Relaxed point defects in CaHfO3 (Pnma)

Each is one defect in a periodic cell, named by the atoms that it adds and removes. Nearby atoms may have rearranged, and its site needn't be the most stable one. Unless it was free, the lattice is the bulk crystal's, which may come from another functional.

Ca in place of one Hf atom (Ca17Hf15O48, charge -2), relaxed in r2SCAN:
80
Lattice="0 0 11.1098 -5.7347 -7.9687 5.5549 5.7347 -7.9687 5.5549" pbc="T T T"
Ca -0.275 -1.971 2.837
O 1.165 -3.554 3.891
O -1.694 -3.571 4.438
O -0.209 -5.976 5.004
Ca 3.216 -6.056 5.638
Ca -2.585 -5.973 5.613
Hf 0.013 -3.985 5.559
Hf 0 -0.002 5.554
O 0.213 -1.995 6.124
O 1.704 -7.565 6.667
O -3.879 -7.479 6.714
O 1.716 -4.428 6.661
O -1.168 -4.422 7.21
O -1.101 -7.575 7.259
O 4.511 -7.44 7.365
O -2.655 -9.967 7.76
O 3.095 -9.964 7.78
Hf -2.854 -7.962 8.326
Hf 2.879 -7.955 8.342
Ca 0.29 -5.978 8.275
Hf -2.868 -3.987 8.33
Hf 2.867 -3.986 8.333
Ca -0.296 -9.936 8.405
Ca -0.317 -1.974 8.446
O -3.051 -5.965 8.928
O 2.609 -5.963 8.925
O 1.155 -3.574 9.433
O 1.192 -11.475 9.456
O -4.568 -8.399 9.45
O 1.148 -8.405 9.452
O -1.706 -11.442 9.972
O -1.697 -8.41 10.014
O 4.01 -8.399 10.039
O -1.697 -3.565 9.991
O -0.289 -13.797 10.444
O -0.219 -5.998 10.532
Ca 2.554 -9.967 11.022
Ca -3.149 -9.939 11.028
Hf -0.017 -11.949 11.091
Hf -0.001 -7.972 11.109
Hf 0.019 -3.993 11.128
Ca -0.002 -0.003 11.109
Ca -2.553 -5.972 11.196
Ca 3.15 -6.004 11.191
O 0.22 -9.944 11.685
O 0.289 -2.145 11.776
O 1.697 -12.382 12.226
O -4.009 -7.541 12.176
O 1.698 -7.535 12.202
O 1.707 -4.501 12.247
O -1.155 -12.364 12.786
O -1.147 -7.536 12.766
O 4.566 -7.545 12.766
O -1.191 -4.466 12.763
O -2.611 -9.978 13.295
O 3.051 -9.979 13.288
Ca 0.316 -13.966 13.771
Ca 0.296 -6.006 13.813
Ca -0.291 -9.967 13.941
Hf -2.879 -7.986 13.873
Hf 2.852 -7.982 13.893
Hf -2.868 -3.986 13.886
Hf 2.869 -3.988 13.886
O -3.095 -5.977 14.436
O 2.657 -5.977 14.458
O -4.517 -8.492 14.847
O 1.168 -11.521 15.008
O 1.099 -8.367 14.958
O 3.88 -8.471 15.501
O -1.715 -11.511 15.558
O -1.708 -8.372 15.553
O -0.214 -13.946 16.091
Ca 2.583 -9.976 16.603
Ca -3.216 -9.884 16.583
Hf -0.014 -11.957 16.659
Hf 0 -7.971 16.664
O 0.207 -9.965 17.213
O 1.697 -12.366 17.777
O -1.162 -12.389 18.328
Ca 0.274 -13.977 19.384

Ca in place of one Hf atom (Ca17Hf15O48, charge -1, atomic moments summing to 0.9 μB), relaxed in r2SCAN:
80
Lattice="0 0 11.1098 -5.7347 -7.9687 5.5549 5.7347 -7.9687 5.5549" pbc="T T T"
Ca -0.27 -1.986 2.868
O 1.172 -3.558 3.898
O -1.691 -3.575 4.433
O -0.207 -5.976 5.011
Ca 3.191 -6.05 5.636
Ca -2.576 -5.972 5.619
Hf 0.013 -3.988 5.562
Hf 0 -0.002 5.554
O 0.21 -1.996 6.119
O 1.702 -7.569 6.672
O -3.887 -7.48 6.713
O 1.713 -4.425 6.666
O -1.169 -4.415 7.211
O -1.103 -7.581 7.259
O 4.5 -7.418 7.349
O -2.659 -9.969 7.764
O 3.113 -9.961 7.774
Hf -2.852 -7.964 8.329
Ca 0.285 -5.976 8.257
Hf -2.868 -3.987 8.33
Hf 2.866 -3.986 8.332
Ca -0.297 -9.936 8.394
Hf 2.858 -7.968 8.351
Ca -0.326 -1.983 8.428
O -3.049 -5.967 8.922
O 2.617 -5.968 8.917
O 1.158 -3.573 9.441
O 1.193 -11.471 9.457
O -4.566 -8.396 9.451
O 1.148 -8.41 9.455
O -1.692 -11.451 9.971
O -1.694 -8.415 10.016
O 4.013 -8.397 10.03
O -1.698 -3.561 9.992
O -0.296 -13.8 10.435
O -0.221 -5.996 10.526
Ca 2.571 -9.969 11.025
Ca -3.159 -9.945 11.028
Hf -0.004 -11.935 11.097
Hf -0.001 -7.971 11.109
Hf 0.005 -4.006 11.121
Ca -0.002 -0.003 11.109
Ca -2.57 -5.97 11.193
Ca 3.159 -5.999 11.191
O 0.221 -9.946 11.692
O 0.296 -2.141 11.783
O 1.697 -12.385 12.225
O -4.013 -7.543 12.186
O 1.695 -7.53 12.2
O 1.692 -4.493 12.247
O -1.158 -12.365 12.778
O -1.148 -7.53 12.763
O 4.565 -7.548 12.766
O -1.192 -4.469 12.762
O -2.618 -9.972 13.301
O 3.049 -9.976 13.296
Ca 0.326 -13.957 13.788
Ca 0.296 -6.006 13.824
Hf -2.858 -7.973 13.864
Hf 2.851 -7.979 13.889
Hf -2.867 -3.987 13.886
Hf 2.868 -3.988 13.886
Ca -0.285 -9.967 13.959
O -3.113 -5.98 14.443
O 2.66 -5.975 14.455
O -4.504 -8.516 14.865
O 1.168 -11.528 15.007
O 1.102 -8.361 14.958
O 3.887 -8.468 15.503
O -1.704 -8.369 15.547
O -1.713 -11.515 15.551
O -0.21 -13.946 16.097
Ca 2.575 -9.975 16.598
Ca -3.192 -9.89 16.583
Hf -0.014 -11.955 16.657
Hf 0 -7.971 16.663
O 0.206 -9.965 17.206
O 1.693 -12.363 17.783
O -1.171 -12.386 18.32
Ca 0.269 -13.961 19.351
